Relaxed structures from a DFT study of the reaction C4H9S* + H2 → BuSH + H* at a full inhibitor layer of butanethiol (bound by BuSH + OH* → C4H9S* + H2O; 4.1 per nm²) on amorphous WO3 with 4.1 OH per nm² (a model of tungsten's native oxide)

They can include metastable forms and reference structures, such as a clean host or a free molecule. Learned potentials proposed many of the starting structures, and made any amorphous part.

A slab (C20H46O69S5W24), relaxed in r2SCAN+rVV10 with the first 41 atoms held:
164
Lattice="13 0 0 -6.5 11.2583 0 0 0 32.5" pbc="T T F"
O 9.265 6.312 6
O 4.03 7.802 6.834
O 5.083 1.396 6.901
O 6.802 7.093 6.996
W 8.525 6.497 7.505
O 9.619 2.319 7.848
W 5.19 7.299 7.954
O -4.59 11.031 8.09
O 8.461 4.839 8.161
O -3.351 7.589 8.39
W 5.209 1.922 8.495
O -0.436 8.037 8.541
O 4.078 3.421 8.591
O 6.772 2.964 8.651
O 0 2.267 8.779
O 4.562 5.848 8.786
O 1.914 5.646 9.039
W 8.707 3.062 9.056
O 5.324 8.605 9.173
O 6.236 0.538 9.312
O -2.498 9.727 9.434
O 3.776 1.086 9.534
O 7.17 6.813 9.628
W -1.751 8.041 9.59
W 3.143 4.679 9.686
W -3.952 10.958 9.659
O -5.116 9.355 10.006
O -2.032 6.262 10.066
O 8.383 1.628 10.191
O 9.856 3.882 10.182
O 2.038 3.284 10.321
W 0.402 2.379 10.408
O 1.269 0.734 10.642
W 6.707 8.163 10.662
O -0.513 4.042 10.75
W 7.045 0.512 11.014
O 11.819 1.503 11.228
O 2.555 7.682 11.188
O 1.342 10.29 11.179
O 3.686 5.254 11.291
O -0.996 8.367 11.286
O 5.707 9.817 11.288
W -1.912 4.962 11.436
O 5.249 7.318 11.65
O 5.386 0.126 11.77
O -3.498 10.356 11.764
O 9.249 5.686 11.997
O 7.739 7.859 12.195
W 5.106 11.217 12.173
W 3.575 7.05 12.389
O 3.211 1.663 12.524
O 7.17 1.755 12.492
O -1 6.109 12.456
O 3.442 10.961 12.606
O 10.699 3.683 12.746
O 0.594 2.525 12.788
W 3.853 0.146 12.918
W -0.759 8.207 13.201
O 1.003 8.775 13.233
W 8.768 6.761 13.339
O -2.745 7.736 13.291
O 2.25 6.124 13.617
O 3.569 8.439 13.589
O 6.007 11.193 13.675
O -1.384 9.713 13.783
O 4.567 5.734 13.979
O 7.191 5.885 13.952
O 7.969 0.144 14.202
O 5.192 1.027 14.212
O 2.472 3.533 14.344
W 2.277 9.814 14.31
W 6.783 1.82 14.37
O 8.656 2.852 14.533
W 0.685 2.965 14.486
O 9.68 5.422 14.548
O -3.793 10.898 14.47
W 10.196 3.667 14.6
O -0.703 4.064 14.65
O 6.208 3.457 14.704
O 10.958 1.848 14.921
O 8.31 8.107 14.915
W 2.978 5.221 15.071
S -0.52 7.036 15.202
O 3.871 10.468 15.28
W 6.027 5.521 15.351
O 0.471 1.484 15.481
W -4.696 9.763 15.575
W 11.714 0.369 15.721
O 1.534 9.276 15.736
O 6.606 10.231 16.019
O 4.406 4.647 16.097
O 5.904 7.024 16.14
H -1.218 9.115 16.236
H 10.564 3.887 16.276
S 2.733 7.002 16.513
C -1.262 8.065 16.522
S 7.16 1.127 16.606
H -2.307 7.751 16.589
H 2.825 2.258 16.728
S 1.351 4.188 16.79
S 7.52 4.737 16.985
O -3.838 9.696 17.049
H 5.435 2.762 17.054
O 11.44 0.687 17.367
H 4.936 1.116 17.454
C 5.754 1.84 17.536
C 2.397 2.87 17.526
H 8.11 6.988 17.598
H 0.494 8.181 17.731
C -0.535 7.828 17.834
H 0.775 1.534 17.967
H 3.225 3.379 18.028
H 4.109 5.787 18.063
H -0.487 6.755 18.052
C 7.72 6.134 18.156
C 3.348 6.564 18.168
H 4.759 8.178 18.219
H 3.046 0.44 18.448
C 1.591 2.028 18.5
H 6.721 6.4 18.507
H 2.502 6.161 18.732
H -1.383 9.61 18.68
C 3.915 7.819 18.817
H 3.165 8.617 18.809
C 6.131 2.084 18.99
H 7.019 2.723 19.02
H 9.655 5.645 18.957
C -1.221 8.569 18.976
H -2.217 8.145 19.141
C 2.456 0.978 19.196
H 1.119 2.676 19.246
H 7.12 0.2 19.282
C 8.628 5.772 19.316
H -5.554 10.698 19.291
H 5.318 2.659 19.454
H 8.327 4.81 19.745
H 5.452 0.228 19.824
C 6.376 0.817 19.796
H 3.17 1.474 19.863
H -4.232 7.828 19.942
C -4.881 11.228 19.97
H 0.565 9.006 20.119
H 5.032 6.681 20.265
C 4.365 7.551 20.251
C -0.402 8.515 20.258
H 5.975 8.999 20.286
C 8.572 6.85 20.396
H -4.252 10.485 20.466
H -0.208 7.482 20.559
H 1.005 0.458 20.731
H 7.553 6.903 20.793
H 4.432 9.637 20.843
H 3.496 7.279 20.86
C 5.076 8.754 20.855
H -0.913 9.013 21.085
C 6.842 1.114 21.214
H 7.784 1.667 21.205
H -2.419 6.559 21.152
C -3.444 6.591 21.527
H 6.999 0.198 21.785
H 6.107 1.721 21.75
H 5.373 8.568 21.889
H 9.351 5.634 22.012
H -3.496 7.371 22.289
